Relaxed structures from a DFT study of the reaction H* + H* → H2(g) (recombinative desorption) at neighbouring atoms of two dimers in one row (Ge-H and Ge-H) on H-covered Ge(001)-2×1, with one Ga atom as the first atom's partner in its dimer

They can include metastable forms and reference structures, such as a clean host or a free molecule. Learned potentials proposed many of the starting structures, and made any amorphous part.

A slab (GaGe111H45), relaxed in r2SCAN+rVV10 with the first 64 atoms held:
157
Lattice="16.001 0 0 0 16.001 0 0 0 22.5" pbc="T T F"
H 2 0.829 6
H 6 0.829 6
H 10.001 0.829 6
H 14.001 0.829 6
H 2 3.171 6
H 6 3.171 6
H 10.001 3.171 6
H 14.001 3.171 6
H 2 4.829 6
H 6 4.829 6
H 10.001 4.829 6
H 14.001 4.829 6
H 2 7.171 6
H 6 7.171 6
H 10.001 7.171 6
H 14.001 7.171 6
H 2 8.83 6
H 6 8.83 6
H 10.001 8.83 6
H 14.001 8.83 6
H 2 11.172 6
H 6 11.172 6
H 10.001 11.172 6
H 14.001 11.172 6
H 2 12.83 6
H 6 12.83 6
H 10.001 12.83 6
H 14.001 12.83 6
H 2 15.172 6
H 6 15.172 6
H 10.001 15.172 6
H 14.001 15.172 6
Ge 2 2 7
Ge 6 2 7
Ge 10.001 2 7
Ge 14.001 2 7
Ge 2 6 7
Ge 6 6 7
Ge 10.001 6 7
Ge 14.001 6 7
Ge 2 10.001 7
Ge 6 10.001 7
Ge 10.001 10.001 7
Ge 14.001 10.001 7
Ge 2 14.001 7
Ge 6 14.001 7
Ge 10.001 14.001 7
Ge 14.001 14.001 7
Ge 0 2 8.414
Ge 4 2 8.414
Ge 8.001 2 8.414
Ge 12.001 2 8.414
Ge 0 6 8.414
Ge 4 6 8.414
Ge 8.001 6 8.414
Ge 12.001 6 8.414
Ge 0 10.001 8.414
Ge 4 10.001 8.414
Ge 8.001 10.001 8.414
Ge 12.001 10.001 8.414
Ge 0 14.001 8.414
Ge 4 14.001 8.414
Ge 8.001 14.001 8.414
Ge 12.001 14.001 8.414
Ge 4.034 0 9.823
Ge 7.964 0 9.822
Ge 12.031 -0.001 9.825
Ge 15.968 0.001 9.821
Ge 4.024 3.997 9.811
Ge 7.966 4.003 9.821
Ge 12.037 4.003 9.822
Ge 15.977 3.997 9.812
Ge 4.034 8.003 9.82
Ge 7.975 8.004 9.832
Ge 12.04 8.003 9.827
Ge 15.968 8.002 9.824
Ge 4.027 12.006 9.814
Ge 7.967 11.991 9.838
Ge 12.022 11.987 9.844
Ge 15.974 12.006 9.813
Ge 2 0 11.145
Ge 2 3.999 11.145
Ge 9.999 3.984 11.147
Ge 2.002 8.005 11.145
Ge 2 12.008 11.143
Ge 9.994 15.982 11.143
Ge 10.011 8.005 11.166
Ge 9.986 11.986 11.204
Ge 14.002 -0.002 11.319
Ge 5.986 3.989 11.299
Ge 14.017 3.988 11.301
Ge 6 8.016 11.321
Ge 14.002 8.01 11.333
Ge 5.982 12.027 11.312
Ge 14.015 12.023 11.307
Ge 6 15.994 11.324
Ge 1.999 2 12.508
Ge 9.995 1.985 12.504
Ge 2.003 6.001 12.503
Ge 10.037 6.002 12.522
Ge 2.004 10.008 12.503
Ge 2.001 14.004 12.511
Ge 9.983 14.001 12.54
Ge 10.047 9.94 12.641
Ge 5.965 5.99 12.741
Ge 5.996 2.002 12.773
Ge 14.002 2 12.777
Ge 14.03 5.978 12.756
Ge 5.982 10.032 12.767
Ge 14.029 10.04 12.767
Ge 6.033 14.009 12.804
Ge 13.99 14.008 12.79
Ge 8.059 5.985 14.036
Ge 0.118 2 14.069
Ge 3.882 1.999 14.066
Ge 8.111 1.998 14.061
Ge 11.88 1.984 14.058
Ge 11.962 5.938 14.09
Ge 0.128 5.999 14.062
Ge 3.877 6 14.064
Ge 0.131 10.015 14.062
Ge 3.879 10.015 14.062
Ge 8.133 13.918 14.13
Ge 0.116 14.004 14.067
Ge 3.893 14.005 14.06
Ge 11.873 14.01 14.082
Ge 8.021 10.246 14.152
Ge 12.011 10.168 14.178
Ge 8.762 8.108 14.968
Ga 11.256 8.053 14.976
Ge 0.755 0.001 15.329
Ge 11.229 0.008 15.325
Ge 0.756 4.001 15.327
Ge 3.25 3.999 15.326
Ge 8.754 4.007 15.313
Ge 11.246 3.97 15.324
Ge 0.755 8.007 15.314
Ge 3.253 8.008 15.315
Ge 0.76 12.009 15.331
Ge 3.254 12.013 15.329
Ge 3.25 15.999 15.327
Ge 8.731 15.989 15.314
Ge 11.14 12.093 15.402
Ge 8.59 12.075 15.775
H 0.22 0.004 16.772
H 3.786 0.005 16.769
H 8.219 0.037 16.765
H 11.774 0.026 16.764
H 0.22 4.007 16.769
H 3.789 4.006 16.767
H 8.208 4.035 16.751
H 11.77 3.975 16.77
H 0.226 8.004 16.759
H 3.785 8.005 16.759
H 0.22 12 16.771
H 3.797 12.003 16.767
H 11.871 12.097 16.762

A slab (GaGe111H47), relaxed in r2SCAN+rVV10 with the first 64 atoms held:
159
Lattice="16.001 0 0 0 16.001 0 0 0 22.5" pbc="T T F"
H 2 0.829 6
H 6 0.829 6
H 10.001 0.829 6
H 14.001 0.829 6
H 2 3.171 6
H 6 3.171 6
H 10.001 3.171 6
H 14.001 3.171 6
H 2 4.829 6
H 6 4.829 6
H 10.001 4.829 6
H 14.001 4.829 6
H 2 7.171 6
H 6 7.171 6
H 10.001 7.171 6
H 14.001 7.171 6
H 2 8.83 6
H 6 8.83 6
H 10.001 8.83 6
H 14.001 8.83 6
H 2 11.172 6
H 6 11.172 6
H 10.001 11.172 6
H 14.001 11.172 6
H 2 12.83 6
H 6 12.83 6
H 10.001 12.83 6
H 14.001 12.83 6
H 2 15.172 6
H 6 15.172 6
H 10.001 15.172 6
H 14.001 15.172 6
Ge 2 2 7
Ge 6 2 7
Ge 10.001 2 7
Ge 14.001 2 7
Ge 2 6 7
Ge 6 6 7
Ge 10.001 6 7
Ge 14.001 6 7
Ge 2 10.001 7
Ge 6 10.001 7
Ge 10.001 10.001 7
Ge 14.001 10.001 7
Ge 2 14.001 7
Ge 6 14.001 7
Ge 10.001 14.001 7
Ge 14.001 14.001 7
Ge 0 2 8.414
Ge 4 2 8.414
Ge 8.001 2 8.414
Ge 12.001 2 8.414
Ge 0 6 8.414
Ge 4 6 8.414
Ge 8.001 6 8.414
Ge 12.001 6 8.414
Ge 0 10.001 8.414
Ge 4 10.001 8.414
Ge 8.001 10.001 8.414
Ge 12.001 10.001 8.414
Ge 0 14.001 8.414
Ge 4 14.001 8.414
Ge 8.001 14.001 8.414
Ge 12.001 14.001 8.414
Ge 4.029 0 9.821
Ge 7.964 0 9.819
Ge 12.031 0 9.821
Ge 15.969 0 9.821
Ge 4.03 3.998 9.819
Ge 7.973 4.003 9.826
Ge 12.031 4.001 9.824
Ge 15.974 3.998 9.817
Ge 4.032 8 9.822
Ge 7.972 8.001 9.83
Ge 12.031 8 9.827
Ge 15.965 8.001 9.825
Ge 4.03 12.002 9.819
Ge 7.973 11.998 9.826
Ge 12.031 12 9.824
Ge 15.974 12.004 9.817
Ge 1.998 0 11.148
Ge 9.996 0 11.141
Ge 2.001 3.999 11.146
Ge 1.999 8 11.147
Ge 2.001 12.002 11.146
Ge 10.004 4.01 11.162
Ge 10.005 8.001 11.166
Ge 10.004 11.991 11.162
Ge 5.996 0 11.317
Ge 14.001 0 11.318
Ge 5.996 3.997 11.313
Ge 14.008 3.992 11.309
Ge 5.998 8 11.323
Ge 13.995 8.001 11.329
Ge 5.996 12.004 11.313
Ge 14.008 12.009 11.309
Ge 1.997 2 12.511
Ge 9.996 1.997 12.507
Ge 2 5.999 12.508
Ge 2 10.002 12.508
Ge 1.998 14.001 12.511
Ge 9.996 14.004 12.507
Ge 10.009 6.008 12.552
Ge 10.01 9.993 12.551
Ge 5.994 1.999 12.777
Ge 14 1.999 12.779
Ge 5.99 5.991 12.775
Ge 14.006 5.982 12.772
Ge 5.99 10.01 12.775
Ge 14.007 10.02 12.771
Ge 5.995 14.002 12.777
Ge 14 14.002 12.779
Ge 0.116 2 14.071
Ge 3.879 2 14.07
Ge 8.111 1.997 14.064
Ge 11.878 1.984 14.063
Ge 11.937 5.946 14.119
Ge 0.118 5.996 14.064
Ge 3.878 5.998 14.068
Ge 8.088 6.001 14.084
Ge 0.118 10.005 14.063
Ge 3.878 10.002 14.068
Ge 8.089 10 14.084
Ge 11.938 10.055 14.119
Ge 0.116 14.001 14.071
Ge 3.879 14.001 14.07
Ge 8.111 14.004 14.064
Ge 11.879 14.017 14.063
Ga 11.099 8.001 15.058
Ge 0.751 0 15.331
Ge 3.246 0 15.331
Ge 8.747 0 15.329
Ge 11.241 0 15.329
Ge 0.751 4 15.33
Ge 3.246 4 15.331
Ge 8.737 3.994 15.331
Ge 11.232 3.958 15.335
Ge 0.747 8.001 15.321
Ge 3.243 8 15.326
Ge 0.752 12.001 15.33
Ge 3.246 12.001 15.331
Ge 8.737 12.006 15.331
Ge 11.232 12.043 15.334
Ge 8.642 8 15.379
H 0.216 -0.001 16.774
H 3.782 0.001 16.773
H 8.209 -0.001 16.771
H 11.78 0.001 16.771
H 11.766 3.947 16.777
H 0.214 4.002 16.772
H 3.783 4.001 16.773
H 8.21 3.979 16.777
H 0.212 8 16.764
H 3.774 8.001 16.77
H 8.053 8 16.797
H 0.214 11.998 16.772
H 3.783 12.001 16.773
H 8.211 12.02 16.777
H 11.767 12.055 16.777

A slab (GaGe111H45), relaxed in r2SCAN+rVV10 with the first 64 atoms held:
157
Lattice="16.001 0 0 0 16.001 0 0 0 22.5" pbc="T T F"
H 2 0.829 6
H 6 0.829 6
H 10.001 0.829 6
H 14.001 0.829 6
H 2 3.171 6
H 6 3.171 6
H 10.001 3.171 6
H 14.001 3.171 6
H 2 4.829 6
H 6 4.829 6
H 10.001 4.829 6
H 14.001 4.829 6
H 2 7.171 6
H 6 7.171 6
H 10.001 7.171 6
H 14.001 7.171 6
H 2 8.83 6
H 6 8.83 6
H 10.001 8.83 6
H 14.001 8.83 6
H 2 11.172 6
H 6 11.172 6
H 10.001 11.172 6
H 14.001 11.172 6
H 2 12.83 6
H 6 12.83 6
H 10.001 12.83 6
H 14.001 12.83 6
H 2 15.172 6
H 6 15.172 6
H 10.001 15.172 6
H 14.001 15.172 6
Ge 2 2 7
Ge 6 2 7
Ge 10.001 2 7
Ge 14.001 2 7
Ge 2 6 7
Ge 6 6 7
Ge 10.001 6 7
Ge 14.001 6 7
Ge 2 10.001 7
Ge 6 10.001 7
Ge 10.001 10.001 7
Ge 14.001 10.001 7
Ge 2 14.001 7
Ge 6 14.001 7
Ge 10.001 14.001 7
Ge 14.001 14.001 7
Ge 0 2 8.414
Ge 4 2 8.414
Ge 8.001 2 8.414
Ge 12.001 2 8.414
Ge 0 6 8.414
Ge 4 6 8.414
Ge 8.001 6 8.414
Ge 12.001 6 8.414
Ge 0 10.001 8.414
Ge 4 10.001 8.414
Ge 8.001 10.001 8.414
Ge 12.001 10.001 8.414
Ge 0 14.001 8.414
Ge 4 14.001 8.414
Ge 8.001 14.001 8.414
Ge 12.001 14.001 8.414
Ge 4.024 0.001 9.815
Ge 7.961 0 9.816
Ge 15.973 0.001 9.818
Ge 4.036 3.999 9.823
Ge 7.972 4.002 9.826
Ge 12.032 4.001 9.826
Ge 15.972 3.999 9.82
Ge 4.028 7.998 9.819
Ge 7.964 8.004 9.836
Ge 12.019 8.01 9.842
Ge 15.962 7.999 9.824
Ge 4.033 11.999 9.819
Ge 7.973 11.997 9.824
Ge 12.048 11.998 9.819
Ge 15.977 12.001 9.818
Ge 12.038 15.999 9.82
Ge 1.999 0.002 11.149
Ge 9.995 0.024 11.133
Ge 2.002 4.001 11.145
Ge 1.997 7.995 11.144
Ge 2.005 11.997 11.147
Ge 10.014 11.992 11.145
Ge 10.002 4.023 11.156
Ge 9.982 8.003 11.197
Ge 5.989 0.01 11.305
Ge 14.01 0.007 11.314
Ge 6.003 4.006 11.322
Ge 14.006 4.002 11.315
Ge 5.986 7.978 11.322
Ge 13.997 7.992 11.329
Ge 6.002 11.986 11.315
Ge 14.015 11.996 11.317
Ge 2.001 2.002 12.51
Ge 10 2.012 12.507
Ge 2.002 5.998 12.512
Ge 2.003 9.995 12.506
Ge 2.004 14 12.507
Ge 10.038 14.005 12.479
Ge 10.001 6.002 12.569
Ge 10.054 10.039 12.594
Ge 5.973 14.002 12.745
Ge 5.998 1.999 12.776
Ge 14.005 2.003 12.778
Ge 6.029 5.988 12.805
Ge 13.986 5.988 12.79
Ge 5.992 9.986 12.774
Ge 14.012 9.999 12.78
Ge 14.028 14.005 12.764
Ge 8.093 14.021 14.015
Ge 11.917 14.029 14.048
Ge 0.12 2.002 14.071
Ge 3.883 2.003 14.069
Ge 8.115 1.999 14.063
Ge 11.885 2.002 14.061
Ge 0.114 5.997 14.063
Ge 3.891 5.997 14.062
Ge 11.916 5.995 14.146
Ge 8.122 6.08 14.142
Ge 8.049 9.753 14.149
Ge 0.126 9.995 14.064
Ge 3.881 9.988 14.065
Ge 0.13 13.999 14.072
Ge 3.881 14 14.07
Ge 11.975 9.948 14.177
Ge 8.845 11.899 14.931
Ga 10.859 7.974 15.115
Ge 0.757 0.001 15.33
Ge 3.252 0.002 15.329
Ge 11.268 0.003 15.318
Ge 0.755 4.002 15.33
Ge 3.25 4.003 15.329
Ge 8.73 4.008 15.324
Ge 11.228 3.976 15.331
Ge 0.754 7.994 15.326
Ge 3.249 7.99 15.329
Ge 0.762 11.994 15.325
Ge 3.257 11.992 15.323
Ge 11.321 12.016 15.279
Ge 8.777 15.992 15.314
Ge 8.44 7.931 15.815
H 8.217 15.941 16.746
H 11.764 3.937 16.773
H 0.218 3.998 16.772
H 3.786 3.998 16.771
H 8.223 3.951 16.777
H 0.216 8 16.768
H 3.786 7.999 16.77
H 0.23 11.997 16.769
H 3.792 11.998 16.766
H 11.622 12.087 16.785
H 0.222 15.996 16.773
H 3.789 15.998 16.771
H 11.789 15.988 16.765

A slab (GaGe111H45), relaxed in r2SCAN+rVV10 with the first 64 atoms held:
157
Lattice="16.001 0 0 0 16.001 0 0 0 22.5" pbc="T T F"
H 2 0.829 6
H 6 0.829 6
H 10.001 0.829 6
H 14.001 0.829 6
H 2 3.171 6
H 6 3.171 6
H 10.001 3.171 6
H 14.001 3.171 6
H 2 4.829 6
H 6 4.829 6
H 10.001 4.829 6
H 14.001 4.829 6
H 2 7.171 6
H 6 7.171 6
H 10.001 7.171 6
H 14.001 7.171 6
H 2 8.83 6
H 6 8.83 6
H 10.001 8.83 6
H 14.001 8.83 6
H 2 11.172 6
H 6 11.172 6
H 10.001 11.172 6
H 14.001 11.172 6
H 2 12.83 6
H 6 12.83 6
H 10.001 12.83 6
H 14.001 12.83 6
H 2 15.172 6
H 6 15.172 6
H 10.001 15.172 6
H 14.001 15.172 6
Ge 2 2 7
Ge 6 2 7
Ge 10.001 2 7
Ge 14.001 2 7
Ge 2 6 7
Ge 6 6 7
Ge 10.001 6 7
Ge 14.001 6 7
Ge 2 10.001 7
Ge 6 10.001 7
Ge 10.001 10.001 7
Ge 14.001 10.001 7
Ge 2 14.001 7
Ge 6 14.001 7
Ge 10.001 14.001 7
Ge 14.001 14.001 7
Ge 0 2 8.414
Ge 4 2 8.414
Ge 8.001 2 8.414
Ge 12.001 2 8.414
Ge 0 6 8.414
Ge 4 6 8.414
Ge 8.001 6 8.414
Ge 12.001 6 8.414
Ge 0 10.001 8.414
Ge 4 10.001 8.414
Ge 8.001 10.001 8.414
Ge 12.001 10.001 8.414
Ge 0 14.001 8.414
Ge 4 14.001 8.414
Ge 8.001 14.001 8.414
Ge 12.001 14.001 8.414
Ge 4.028 0 9.819
Ge 7.964 0 9.819
Ge 12.033 -0.001 9.821
Ge 15.97 0.001 9.82
Ge 4.029 3.998 9.817
Ge 7.97 4.003 9.823
Ge 12.033 4.002 9.823
Ge 15.974 3.998 9.816
Ge 4.032 8 9.821
Ge 7.974 8.003 9.835
Ge 12.029 8.002 9.832
Ge 15.965 8 9.825
Ge 4.031 12.002 9.818
Ge 7.973 11.997 9.829
Ge 12.033 11.997 9.828
Ge 15.974 12.004 9.816
Ge 1.998 0.001 11.147
Ge 9.995 0.003 11.139
Ge 2.001 3.999 11.146
Ge 2 8 11.145
Ge 2.002 12.002 11.145
Ge 10.001 4.007 11.154
Ge 10.002 8.003 11.183
Ge 10.001 11.99 11.17
Ge 5.995 0.002 11.313
Ge 14.004 0.003 11.317
Ge 5.995 3.996 11.31
Ge 14.011 3.992 11.307
Ge 5.997 7.998 11.322
Ge 13.999 7.999 11.331
Ge 5.996 12.005 11.314
Ge 14.013 12.011 11.31
Ge 1.998 2 12.51
Ge 9.997 1.999 12.502
Ge 2.001 5.999 12.507
Ge 2.003 10.002 12.505
Ge 1.999 14.001 12.509
Ge 10.006 14.002 12.508
Ge 10.017 6.004 12.553
Ge 10.045 9.997 12.587
Ge 5.995 1.999 12.774
Ge 14.002 2 12.78
Ge 5.991 5.989 12.773
Ge 14.009 5.979 12.772
Ge 5.985 10.009 12.774
Ge 14.021 10.02 12.771
Ge 5.994 14.005 12.774
Ge 14.006 14.007 12.777
Ge 0.118 2.001 14.071
Ge 3.881 2 14.068
Ge 8.113 1.997 14.057
Ge 11.878 1.989 14.059
Ge 11.943 5.944 14.121
Ge 0.121 5.996 14.063
Ge 3.88 5.997 14.065
Ge 8.084 6.004 14.086
Ge 0.127 10.005 14.063
Ge 3.878 10.002 14.066
Ge 8.067 9.992 14.106
Ge 0.12 14.002 14.07
Ge 3.881 14.003 14.067
Ge 8.106 14.002 14.063
Ge 11.89 14.025 14.063
Ge 11.982 10.063 14.153
Ga 11.098 8.006 15.038
Ge 0.754 0.001 15.331
Ge 3.249 0.001 15.33
Ge 8.746 0.001 15.32
Ge 11.24 0.005 15.326
Ge 0.755 4.001 15.33
Ge 3.249 4 15.33
Ge 8.732 3.993 15.324
Ge 11.226 3.959 15.336
Ge 0.751 8 15.321
Ge 3.247 7.999 15.324
Ge 0.757 12.002 15.329
Ge 3.251 12.002 15.328
Ge 8.726 12.007 15.347
Ge 11.244 12.055 15.338
Ge 8.64 7.995 15.399
H 0.218 -0.001 16.773
H 3.786 0.001 16.771
H 8.206 0.006 16.761
H 11.777 0.007 16.767
H 11.759 3.944 16.779
H 0.218 4.002 16.772
H 3.787 4.001 16.771
H 8.203 3.971 16.768
H 0.213 8.001 16.762
H 3.782 8.001 16.766
H 0.22 11.998 16.771
H 3.79 12.002 16.769
H 11.781 12.084 16.78
